Relaxed structures: P63/mmc YCuO2(10-10) on Pnma CaH2(001)

1 cell of YCuO2(10-10) on 2 of CaH2(001), with [1-210] along [010]; the film is strained by +3.7% and +0.7% in the plane and −2.0% along its normal. The learned potential PET-MAD placed the film on the substrate, for up to three pairs of terminations. DFT then relaxed up to 6 Å on each side of the interface, with the rest of the substrate held and the rest of the film rigid, and the same atoms of each slab alone.

The interface (24 Ca, 12 Cu, 48 H, 24 O and 12 Y atoms), relaxed in r2SCAN+rVV10:
120
Lattice="3.5428 0 0 0 11.7693 0 0 0 50.4" pbc="T T F"
H 2.654 3.159 6.608
H 2.654 9.043 6.608
H 0.883 0.756 7.067
Ca 0.887 4.405 7.095
H 0.883 6.64 7.067
Ca 0.887 10.289 7.095
H 2.657 5.096 8.227
H 2.657 10.98 8.227
Ca 2.656 1.442 8.336
Ca 2.656 7.327 8.336
H 0.883 3.072 8.934
H 0.883 8.957 8.934
H 0.887 0.136 9.847
H 0.887 6.021 9.847
Ca 2.657 4.358 10.303
Ca 2.657 10.242 10.303
H 2.657 2.085 10.543
H 2.657 7.969 10.543
H 0.886 3.787 11.497
H 0.886 9.672 11.497
Ca 0.886 1.533 11.77
Ca 0.886 7.417 11.77
H 2.657 5.726 12.199
H 2.657 11.611 12.199
H 2.657 2.784 13.203
H 2.657 8.668 13.203
Ca 0.886 4.475 13.633
Ca 0.886 10.36 13.633
H 0.886 0.845 13.905
H 0.886 6.73 13.905
H 2.657 5.04 14.879
H 2.657 10.924 14.879
Ca 2.657 1.41 15.151
Ca 2.657 7.294 15.151
H 0.886 3.101 15.581
H 0.886 8.985 15.581
H 0.886 0.158 16.585
H 0.886 6.043 16.585
Ca 2.657 4.352 17.014
Ca 2.657 10.237 17.014
H 2.657 2.097 17.287
H 2.657 7.982 17.287
H 0.886 3.787 18.261
H 0.886 9.672 18.261
Ca 0.886 1.533 18.533
Ca 0.886 7.417 18.533
H 2.657 5.726 18.962
H 2.657 11.611 18.962
H 2.657 2.784 19.967
H 2.657 8.668 19.967
Ca 0.886 4.475 20.396
Ca 0.886 10.36 20.396
H 0.886 0.843 20.64
H 0.886 6.719 20.672
H 2.658 5.049 21.64
H 2.658 10.898 21.644
Ca 2.657 1.381 21.859
Ca 2.657 7.323 21.902
H 0.886 3.1 22.337
H 0.886 8.951 22.308
H 0.887 0.166 23.241
H 0.887 5.998 23.452
Ca 2.659 4.334 23.733
Ca 2.659 10.261 23.848
H 2.658 2.149 23.949
H 2.659 7.959 24.014
H 0.887 3.789 25.032
H 0.887 9.763 25.007
Ca 0.887 1.541 25.105
Ca 0.888 7.537 25.323
H 2.659 0.238 25.81
H 2.66 8.052 26.55
Cu 0.888 3.947 26.987
O 0.889 5.835 26.985
O 0.888 2.067 27.287
Y 2.659 0.924 28.114
Y 2.66 6.592 28.168
O 0.887 11.481 29.024
O 0.889 7.761 29.156
Cu 0.888 9.62 29.157
O 2.659 1.856 30.137
Cu 2.66 3.706 30.167
O 2.661 5.55 30.164
Y 0.887 0.723 31.092
Y 0.89 6.67 31.13
O 2.661 7.734 32.119
Cu 2.66 9.579 32.085
O 2.659 11.423 32.074
O 0.886 1.827 33.108
Cu 0.888 3.671 33.105
O 0.891 5.516 33.108
Y 2.658 0.729 34.092
Y 2.662 6.613 34.093
O 0.891 7.711 35.076
Cu 0.888 9.556 35.079
O 0.886 11.401 35.078
O 2.657 1.827 36.094
Cu 2.66 3.671 36.091
O 2.663 5.516 36.093
Y 0.887 0.729 37.078
Y 0.89 6.613 37.078
O 2.662 7.711 38.062
Cu 2.66 9.556 38.065
O 2.658 11.401 38.064
O 0.886 1.827 39.08
Cu 0.888 3.671 39.077
O 0.891 5.516 39.079
Y 2.658 0.775 40.068
Y 2.662 6.569 40.068
O 0.891 7.698 41.016
O 0.886 11.415 41.017
Cu 0.889 9.556 41.05
Cu 2.663 3.672 41.99
O 2.657 1.83 42.091
O 2.668 5.513 42.09
Y 0.884 0.538 43.026
Y 0.89 6.806 43.025
O 2.663 7.743 43.845
Cu 2.664 9.556 43.775
O 2.656 11.368 43.846

The strained slab of P63/mmc YCuO2(10-10) alone (12 Cu, 24 O and 12 Y atoms), relaxed in r2SCAN+rVV10:
48
Lattice="3.5428 0 0 0 11.7693 0 0 0 30.24" pbc="T T F"
O 0.89 1.853 6.857
Cu 0.89 3.666 6.918
O 0.89 5.478 6.859
Y 2.661 0.941 7.695
Y 2.661 6.392 7.695
O 0.89 7.708 8.616
O 0.889 11.394 8.617
Cu 0.89 9.551 8.706
O 2.66 1.813 9.704
Cu 2.661 3.667 9.675
O 2.661 5.519 9.705
Y 0.888 0.669 10.644
Y 0.89 6.664 10.645
O 2.662 7.712 11.636
Cu 2.661 9.551 11.632
O 2.66 11.391 11.636
O 0.886 1.822 12.641
Cu 0.889 3.666 12.638
O 0.892 5.511 12.64
Y 2.659 0.725 13.625
Y 2.663 6.609 13.625
O 0.891 7.706 14.609
Cu 0.889 9.551 14.612
O 0.887 11.396 14.611
O 2.658 1.822 15.627
Cu 2.66 3.666 15.624
O 2.663 5.511 15.626
Y 0.887 0.725 16.611
Y 0.891 6.609 16.611
O 2.663 7.706 17.595
Cu 2.66 9.551 17.598
O 2.659 11.396 17.597
O 0.886 1.822 18.613
Cu 0.889 3.666 18.61
O 0.892 5.511 18.612
Y 2.658 0.771 19.601
Y 2.663 6.565 19.601
O 0.892 7.694 20.549
O 0.887 11.41 20.55
Cu 0.889 9.552 20.583
Cu 2.664 3.667 21.523
O 2.658 1.825 21.624
O 2.668 5.509 21.622
Y 0.885 0.533 22.559
Y 0.891 6.801 22.558
Cu 2.665 9.551 23.308
O 2.664 7.738 23.377
O 2.656 11.364 23.379
